Relaxed structures from a DFT study of the Ge vacancy at the 90° Shockley partial in Ge (Fd-3m)

They can include metastable forms and reference structures, such as a clean host or a free molecule. Learned potentials proposed many of the starting structures, and made any amorphous part.

The defect in the dipole's cell (Ge575, charge -1, net moment 1 μB), relaxed in r2SCAN:
575
Lattice="19.6782 -19.7375 0.0104 21.9969 19.7375 -0.0297 0 0 16.0607" pbc="T T T"
Ge 20.492 -16.855 0.03
Ge 22.775 -16.019 0.022
Ge 15.719 -13.574 0.022
Ge 22.689 -13.56 0.012
Ge 18.039 -12.741 0.02
Ge 24.969 -12.694 0.004
Ge 11.008 -10.3 0.021
Ge 18.017 -10.271 0.012
Ge 20.341 -9.45 0.005
Ge 20.38 -6.985 0.003
Ge 15.734 -6.156 0.001
Ge 8.609 -6.144 0.014
Ge 8.524 -3.667 0.003
Ge 15.842 -3.685 -0.001
Ge 22.827 -3.699 -0.008
Ge 36.256 -3.743 0.029
Ge 3.814 -2.878 0.031
Ge 18.218 -2.875 -0.005
Ge 18.544 -0.423 0.003
Ge 35.487 2.822 0.02
Ge 7.67 2.917 -0.002
Ge 21.169 2.872 -0.006
Ge 14.362 3.021 0.011
Ge 30.672 3.539 0.031
Ge 23.52 3.697 -0.007
Ge 37.799 3.694 0.008
Ge 16.665 3.77 -0.004
Ge 30.666 6.053 0.021
Ge 16.72 6.208 -0.001
Ge 23.618 6.16 -0.006
Ge 32.999 6.93 0.001
Ge 19.027 7.011 -0.007
Ge 25.961 6.966 -0.002
Ge 25.984 9.438 -0.002
Ge 19.04 9.46 0.001
Ge 14.446 10.273 0.013
Ge 21.345 10.285 -0.006
Ge 28.318 10.253 0.013
Ge 14.403 12.711 0.04
Ge 21.302 12.743 -0.002
Ge 28.287 12.734 0.001
Ge 16.683 13.549 0.012
Ge 23.609 13.564 -0.003
Ge 23.506 16.025 0.002
Ge 18.845 16.846 0.019
Ge 3.476 -0.415 0.096
Ge 38.163 -0.439 0.065
Ge 1.105 0.415 0.055
Ge 7.945 0.449 0.078
Ge 35.776 0.351 0.055
Ge 13.931 0.643 0.271
Ge 11.608 0.649 1.303
Ge 11.044 3.002 1.839
Ge 12.198 -6.082 1.946
Ge 12.235 -3.575 1.876
Ge 29.208 -0.524 1.887
Ge 24.402 0.397 1.915
Ge 8.714 7.072 1.931
Ge 17.027 -16.847 2.041
Ge 19.325 -16.013 2.037
Ge 19.228 -13.555 2.025
Ge 26.122 -13.525 1.997
Ge 14.516 -12.775 2.031
Ge 21.532 -12.729 2.017
Ge 14.509 -10.283 2.017
Ge 21.504 -10.271 2.009
Ge 28.376 -10.241 1.97
Ge 16.846 -9.453 2.022
Ge 30.688 -9.48 1.986
Ge 9.839 -9.439 2.03
Ge 23.809 -9.436 2.005
Ge 30.674 -7.057 1.978
Ge 16.883 -6.974 2.021
Ge 23.849 -6.983 1.998
Ge 9.843 -6.928 2.017
Ge 19.229 -6.163 2.012
Ge 26.163 -6.166 1.983
Ge 32.917 -6.148 2.027
Ge 5.023 -3.689 2.043
Ge 19.344 -3.695 2.013
Ge 26.285 -3.713 1.975
Ge 32.829 -3.676 2.001
Ge 21.697 -2.871 1.995
Ge 28.617 -2.937 1.975
Ge 35.11 -2.894 2.041
Ge 7.347 -2.827 2.049
Ge 14.683 -2.813 1.984
Ge 34.486 -0.494 2.035
Ge 22.013 -0.418 1.978
Ge 17.505 0.426 2.031
Ge 39.33 0.426 2.019
Ge 4.257 2.888 2.022
Ge 17.727 2.885 2.007
Ge 24.689 2.853 1.983
Ge 27.087 3.628 1.975
Ge 34.22 3.583 2.025
Ge 20.051 3.707 2.001
Ge 6.504 3.769 1.982
Ge 13.273 3.9 1.991
Ge 27.142 6.112 1.99
Ge 34.179 6.086 2.012
Ge 20.149 6.166 2
Ge 13.298 6.306 2.002
Ge 29.505 6.903 2.034
Ge 15.605 7.045 2.005
Ge 22.471 6.994 1.998
Ge 29.512 9.413 2.016
Ge 15.601 9.475 2.012
Ge 22.497 9.457 2.002
Ge 17.894 10.291 2.006
Ge 24.82 10.277 2.002
Ge 17.845 12.736 2.01
Ge 24.788 12.745 2.006
Ge 20.135 13.562 2.007
Ge 27.11 13.578 2.008
Ge 20.026 16.013 2.008
Ge 22.308 16.849 2.006
Ge 21.985 19.311 2.02
Ge 15.187 -0.382 2.081
Ge 4.654 0.435 2.1
Ge 31.846 2.689 2.072
Ge 7.072 -0.355 2.203
Ge 31.738 0.182 2.437
Ge 11.742 -0.355 3.609
Ge 27.875 0.334 3.822
Ge 11.129 -2.763 3.911
Ge 25.495 -0.434 3.919
Ge 35.801 0.394 3.944
Ge 9.885 3.855 3.86
Ge 9.871 6.28 3.915
Ge 20.501 -16.848 4.045
Ge 22.782 -16.009 4.039
Ge 15.735 -13.565 4.036
Ge 22.686 -13.558 4.026
Ge 18.053 -12.738 4.033
Ge 24.974 -12.727 4.015
Ge 11.007 -10.299 4.037
Ge 18.028 -10.272 4.025
Ge 24.941 -10.282 4.009
Ge 20.349 -9.451 4.018
Ge 27.233 -9.462 3.988
Ge 13.336 -9.424 4.016
Ge 20.39 -6.988 4.012
Ge 27.242 -7.034 3.995
Ge 13.353 -6.919 3.989
Ge 29.552 -6.302 3.997
Ge 22.712 -6.158 4.003
Ge 8.679 -6.056 4.035
Ge 15.717 -6.125 4.026
Ge 29.584 -3.898 4
Ge 22.834 -3.7 3.993
Ge 36.277 -3.735 4.031
Ge 15.796 -3.643 4.031
Ge 8.665 -3.533 4.028
Ge 3.786 -2.886 4.04
Ge 18.195 -2.858 4.02
Ge 25.167 -2.881 3.973
Ge 3.456 -0.422 4.049
Ge 38.192 -0.426 3.995
Ge 1.124 0.425 4.032
Ge 20.903 0.417 4.016
Ge 28.228 2.783 4.002
Ge 14.297 2.91 3.975
Ge 21.182 2.873 4.002
Ge 35.505 2.858 4.024
Ge 7.617 3.018 4.016
Ge 16.61 3.716 4.008
Ge 23.534 3.694 3.987
Ge 37.82 3.706 4.019
Ge 16.698 6.171 4.008
Ge 23.63 6.163 3.997
Ge 33.004 6.93 4.024
Ge 19.009 6.988 4.005
Ge 25.977 6.971 3.992
Ge 12.159 7.079 4.004
Ge 19.03 9.441 4.005
Ge 12.148 9.5 4.004
Ge 26.003 9.453 4.002
Ge 14.446 10.299 4.005
Ge 21.335 10.273 4.009
Ge 28.342 10.289 4.012
Ge 14.407 12.739 4.008
Ge 21.294 12.731 4.011
Ge 28.334 12.788 4.009
Ge 16.692 13.556 4.014
Ge 23.598 13.555 4.01
Ge 23.487 16.013 4.01
Ge 18.864 16.855 4.008
Ge 18.523 -0.406 4.075
Ge 14.04 0.448 4.06
Ge 30.675 3.503 4.099
Ge 30.669 6.035 4.06
Ge 31.804 -2.978 4.157
Ge 8.04 0.628 4.306
Ge 31.305 -0.633 4.791
Ge 10.354 0.639 5.343
Ge 28.969 -0.634 5.757
Ge 10.921 2.981 5.868
Ge 19.223 -13.562 6.045
Ge 26.119 -13.511 6.038
Ge 14.554 -12.733 6.043
Ge 21.527 -12.738 6.037
Ge 14.529 -10.256 6.022
Ge 21.495 -10.28 6.029
Ge 28.385 -10.258 5.991
Ge 23.799 -9.453 6.017
Ge 30.685 -9.459 6.025
Ge 9.836 -9.443 6.044
Ge 16.862 -9.44 6.029
Ge 16.897 -6.97 6.021
Ge 23.824 -7.004 6.015
Ge 30.682 -7.038 6.029
Ge 9.84 -6.936 6.04
Ge 19.241 -6.16 6.017
Ge 26.131 -6.199 6.002
Ge 12.19 -6.088 6.014
Ge 26.202 -3.76 5.999
Ge 5.005 -3.71 6.035
Ge 19.36 -3.697 6.011
Ge 12.22 -3.584 5.987
Ge 28.506 -3.014 5.982
Ge 21.714 -2.868 6.001
Ge 7.309 -2.822 6.025
Ge 22.046 -0.418 5.998
Ge 34.933 -0.432 6.042
Ge 24.406 0.411 5.953
Ge 39.349 0.419 6.002
Ge 4.261 2.9 6.037
Ge 17.714 2.878 6.017
Ge 24.669 2.868 5.997
Ge 13.233 3.744 5.991
Ge 20.047 3.699 6.006
Ge 27.047 3.662 5.986
Ge 6.513 3.791 6.046
Ge 27.126 6.137 6.005
Ge 13.266 6.191 5.995
Ge 20.146 6.161 6.009
Ge 34.231 6.15 6.033
Ge 29.482 6.937 6.033
Ge 8.73 7.046 5.951
Ge 15.568 7.009 6.007
Ge 22.472 6.983 6.006
Ge 22.496 9.447 6.012
Ge 29.502 9.435 6.022
Ge 15.579 9.456 6.011
Ge 17.886 10.261 6.009
Ge 24.82 10.264 6.01
Ge 17.848 12.706 6.006
Ge 24.782 12.732 6.013
Ge 20.133 13.56 6.016
Ge 27.101 13.561 6.014
Ge 20.031 16.018 6.017
Ge 22.318 16.852 6.019
Ge 22.03 19.321 6.016
Ge 17.017 -16.854 6.062
Ge 19.318 -16.023 6.056
Ge 32.979 -6.255 6.066
Ge 32.956 -3.835 6.112
Ge 35.172 -2.906 6.052
Ge 14.637 -2.812 6.064
Ge 6.791 -0.384 6.136
Ge 4.484 0.431 6.083
Ge 17.336 0.433 6.084
Ge 32.007 2.786 6.148
Ge 34.319 3.677 6.057
Ge 14.907 -0.344 6.197
Ge 32.659 0.388 6.507
Ge 10.22 -0.389 7.626
Ge 27.957 0.343 7.837
Ge 10.847 -2.801 7.92
Ge 25.538 -0.431 7.942
Ge 9.886 3.838 7.91
Ge 22.69 -13.559 8.045
Ge 24.97 -12.694 8.037
Ge 18.021 -10.265 8.044
Ge 24.946 -10.251 8.028
Ge 13.343 -9.45 8.032
Ge 20.343 -9.446 8.037
Ge 27.248 -9.434 7.999
Ge 13.378 -6.962 8.004
Ge 20.378 -6.983 8.032
Ge 27.271 -6.994 8.01
Ge 15.735 -6.154 8.031
Ge 22.703 -6.16 8.023
Ge 29.578 -6.193 8.03
Ge 8.607 -6.143 8.045
Ge 36.317 -3.795 8.027
Ge 8.52 -3.666 8.035
Ge 15.842 -3.684 8.027
Ge 22.816 -3.697 8.019
Ge 29.615 -3.747 8.033
Ge 18.219 -2.873 8.019
Ge 25.149 -2.875 8.004
Ge 18.55 -0.421 8.021
Ge 38.337 -0.433 8.044
Ge 20.895 0.418 7.989
Ge 36.038 0.383 8.031
Ge 28.219 2.81 7.976
Ge 7.668 2.916 8.029
Ge 21.169 2.873 8.015
Ge 14.363 3.021 8.038
Ge 23.519 3.696 8.006
Ge 16.666 3.773 8.02
Ge 30.651 6.085 8.042
Ge 16.719 6.213 8.018
Ge 23.617 6.159 8.016
Ge 9.863 6.26 7.96
Ge 32.998 6.937 8.035
Ge 12.163 7.034 7.999
Ge 19.028 7.01 8.018
Ge 25.961 6.965 8.016
Ge 25.982 9.437 8.022
Ge 12.157 9.454 8.003
Ge 19.041 9.459 8.021
Ge 14.457 10.253 8.035
Ge 21.346 10.282 8.02
Ge 28.316 10.252 8.033
Ge 21.302 12.741 8.024
Ge 28.284 12.734 8.027
Ge 16.715 13.508 8.018
Ge 23.609 13.562 8.024
Ge 23.505 16.023 8.028
Ge 18.886 16.836 8.035
Ge 20.496 -16.854 8.066
Ge 22.778 -16.018 8.055
Ge 15.732 -13.561 8.058
Ge 18.05 -12.733 8.054
Ge 11.006 -10.295 8.055
Ge 3.814 -2.88 8.06
Ge 3.479 -0.416 8.131
Ge 1.113 0.415 8.098
Ge 7.937 0.447 8.112
Ge 35.521 2.824 8.072
Ge 30.629 3.584 8.067
Ge 37.821 3.71 8.053
Ge 14.43 12.682 8.063
Ge 31.925 -2.983 8.156
Ge 13.934 0.642 8.3
Ge 32.5 -0.654 8.747
Ge 11.611 0.647 9.332
Ge 34.777 -0.644 9.842
Ge 12.236 -3.574 9.906
Ge 24.348 0.408 9.948
Ge 11.045 2.999 9.868
Ge 26.119 -13.531 10.029
Ge 14.498 -10.299 10.048
Ge 21.499 -10.275 10.041
Ge 28.373 -10.255 10.002
Ge 30.686 -9.502 10.017
Ge 23.802 -9.44 10.037
Ge 30.678 -7.085 10.021
Ge 23.834 -6.988 10.03
Ge 9.842 -6.926 10.048
Ge 19.221 -6.167 10.042
Ge 26.143 -6.171 10.018
Ge 12.197 -6.08 9.977
Ge 19.333 -3.698 10.041
Ge 26.24 -3.717 10.015
Ge 21.682 -2.872 10.023
Ge 28.552 -2.918 10.049
Ge 14.686 -2.812 10.014
Ge 28.81 -0.454 9.969
Ge 21.98 -0.417 10.005
Ge 17.73 2.889 10.034
Ge 24.665 2.861 10.009
Ge 27.055 3.646 10.005
Ge 20.056 3.707 10.03
Ge 6.501 3.764 10.015
Ge 13.276 3.896 10.021
Ge 34.154 6.046 10.04
Ge 27.13 6.126 10.018
Ge 20.149 6.168 10.03
Ge 13.301 6.3 10.03
Ge 15.61 7.035 10.033
Ge 22.473 6.991 10.028
Ge 8.712 7.061 9.962
Ge 29.504 9.425 10.043
Ge 15.61 9.462 10.042
Ge 22.495 9.455 10.033
Ge 17.903 10.279 10.033
Ge 24.82 10.273 10.032
Ge 17.859 12.72 10.038
Ge 24.784 12.743 10.038
Ge 20.144 13.556 10.038
Ge 27.107 13.574 10.038
Ge 20.039 16.008 10.042
Ge 22.317 16.846 10.04
Ge 17.03 -16.857 10.083
Ge 19.325 -16.018 10.074
Ge 19.226 -13.559 10.06
Ge 14.497 -12.797 10.063
Ge 21.529 -12.733 10.05
Ge 16.837 -9.462 10.053
Ge 9.836 -9.437 10.063
Ge 16.876 -6.981 10.051
Ge 32.967 -6.297 10.105
Ge 5.018 -3.692 10.076
Ge 35.213 -3.036 10.057
Ge 7.343 -2.829 10.081
Ge 15.196 -0.381 10.109
Ge 4.643 0.43 10.143
Ge 17.517 0.429 10.057
Ge 39.34 0.415 10.084
Ge 4.255 2.884 10.056
Ge 34.16 3.523 10.061
Ge 29.49 6.921 10.065
Ge 21.992 19.308 10.07
Ge 32.949 -3.881 10.155
Ge 7.064 -0.358 10.239
Ge 31.696 2.766 10.15
Ge 31.095 0.355 10.429
Ge 11.748 -0.355 11.639
Ge 11.13 -2.763 11.942
Ge 27.666 0.383 11.942
Ge 9.886 3.849 11.89
Ge 9.871 6.272 11.945
Ge 24.97 -12.734 12.046
Ge 24.933 -10.29 12.039
Ge 20.336 -9.463 12.049
Ge 27.226 -9.473 12.016
Ge 13.329 -9.432 12.046
Ge 20.375 -6.999 12.043
Ge 27.229 -7.047 12.022
Ge 13.351 -6.924 12.02
Ge 29.537 -6.315 12.021
Ge 22.694 -6.167 12.035
Ge 29.57 -3.912 12.028
Ge 22.802 -3.709 12.026
Ge 25.122 -2.885 12.013
Ge 25.36 -0.428 11.993
Ge 38.11 -0.443 12.027
Ge 35.676 0.322 11.981
Ge 28.166 2.814 12.045
Ge 14.301 2.91 12.006
Ge 21.18 2.874 12.038
Ge 7.618 3.013 12.047
Ge 16.615 3.715 12.041
Ge 23.532 3.694 12.029
Ge 37.778 3.67 12.045
Ge 16.7 6.17 12.043
Ge 23.629 6.163 12.033
Ge 19.011 6.99 12.04
Ge 25.976 6.971 12.033
Ge 12.16 7.065 12.034
Ge 19.029 9.445 12.046
Ge 12.151 9.482 12.035
Ge 26.001 9.453 12.037
Ge 21.335 10.272 12.044
Ge 28.34 10.287 12.048
Ge 28.333 12.787 12.042
Ge 23.595 13.553 12.046
Ge 18.881 16.848 12.049
Ge 20.498 -16.855 12.082
Ge 22.778 -16.015 12.072
Ge 15.711 -13.596 12.066
Ge 22.681 -13.564 12.058
Ge 18.033 -12.757 12.063
Ge 11.002 -10.311 12.066
Ge 18.014 -10.288 12.055
Ge 8.678 -6.056 12.066
Ge 15.714 -6.129 12.057
Ge 36.324 -3.789 12.087
Ge 15.796 -3.645 12.062
Ge 8.664 -3.533 12.059
Ge 3.782 -2.89 12.077
Ge 18.194 -2.859 12.053
Ge 3.44 -0.426 12.098
Ge 18.523 -0.405 12.112
Ge 1.098 0.416 12.093
Ge 14.047 0.448 12.089
Ge 20.904 0.417 12.061
Ge 35.453 2.8 12.055
Ge 30.636 6.065 12.105
Ge 32.986 6.913 12.055
Ge 14.462 10.243 12.057
Ge 14.44 12.663 12.087
Ge 21.29 12.731 12.051
Ge 16.711 13.514 12.055
Ge 23.481 16.012 12.051
Ge 31.799 -3.018 12.154
Ge 30.6 3.559 12.198
Ge 8.043 0.624 12.337
Ge 31.278 -0.655 12.693
Ge 10.359 0.638 13.373
Ge 28.948 -0.656 13.716
Ge 10.923 2.98 13.9
Ge 28.381 -10.265 14.018
Ge 23.79 -9.463 14.046
Ge 30.681 -9.474 14.048
Ge 30.675 -7.057 14.046
Ge 23.813 -7.015 14.042
Ge 26.116 -6.209 14.026
Ge 12.191 -6.089 14.043
Ge 26.179 -3.774 14.018
Ge 19.353 -3.703 14.048
Ge 12.222 -3.585 14.017
Ge 28.475 -3.03 14.001
Ge 21.704 -2.873 14.044
Ge 24.662 2.869 14.049
Ge 13.235 3.743 14.023
Ge 20.049 3.699 14.044
Ge 13.267 6.189 14.029
Ge 20.147 6.162 14.046
Ge 8.728 7.04 13.98
Ge 22.473 6.983 14.043
Ge 22.496 9.446 14.047
Ge 24.82 10.263 14.047
Ge 24.781 12.731 14.048
Ge 27.101 13.558 14.049
Ge 16.993 -16.871 14.088
Ge 19.3 -16.038 14.083
Ge 19.21 -13.575 14.074
Ge 26.118 -13.515 14.067
Ge 14.519 -12.772 14.069
Ge 21.516 -12.748 14.066
Ge 14.513 -10.282 14.05
Ge 21.486 -10.29 14.059
Ge 16.848 -9.456 14.059
Ge 9.836 -9.446 14.074
Ge 16.889 -6.982 14.052
Ge 9.841 -6.939 14.069
Ge 32.964 -6.263 14.09
Ge 19.233 -6.168 14.051
Ge 5.006 -3.712 14.069
Ge 35.145 -2.954 14.06
Ge 7.309 -2.824 14.057
Ge 14.638 -2.812 14.095
Ge 34.739 -0.522 14.088
Ge 22.028 -0.422 14.064
Ge 4.489 0.43 14.114
Ge 17.338 0.432 14.121
Ge 24.38 0.412 14.051
Ge 39.232 0.392 14.067
Ge 4.262 2.897 14.068
Ge 17.715 2.878 14.053
Ge 34.225 3.588 14.08
Ge 27.038 3.665 14.056
Ge 6.514 3.788 14.075
Ge 27.123 6.139 14.053
Ge 34.192 6.086 14.058
Ge 29.477 6.944 14.09
Ge 15.573 6.997 14.052
Ge 15.585 9.439 14.069
Ge 29.499 9.438 14.065
Ge 17.884 10.265 14.057
Ge 17.841 12.713 14.071
Ge 20.126 13.564 14.058
Ge 20.021 16.023 14.07
Ge 22.308 16.853 14.064
Ge 21.958 19.315 14.07
Ge 32.903 -3.842 14.154
Ge 6.795 -0.385 14.168
Ge 14.907 -0.344 14.23
Ge 31.919 2.594 14.161
Ge 32.401 0.042 14.74
Ge 10.225 -0.389 15.654
Ge 10.849 -2.802 15.949
Ge 28.105 0.298 15.884
Ge 9.888 3.841 15.94
Ge 27.248 -9.431 16.024
Ge 13.379 -6.964 16.033
Ge 27.274 -6.99 16.029
Ge 29.581 -6.188 16.036
Ge 29.676 -3.742 16.002
Ge 25.165 -2.878 16.037
Ge 31.86 -2.616 16.007
Ge 25.624 -0.443 15.991
Ge 20.886 0.418 16.043
Ge 28.26 2.782 16.019
Ge 9.863 6.263 15.99
Ge 12.162 7.038 16.031
Ge 12.153 9.46 16.034
Ge 24.947 -10.251 16.056
Ge 13.343 -9.454 16.06
Ge 22.707 -6.162 16.054
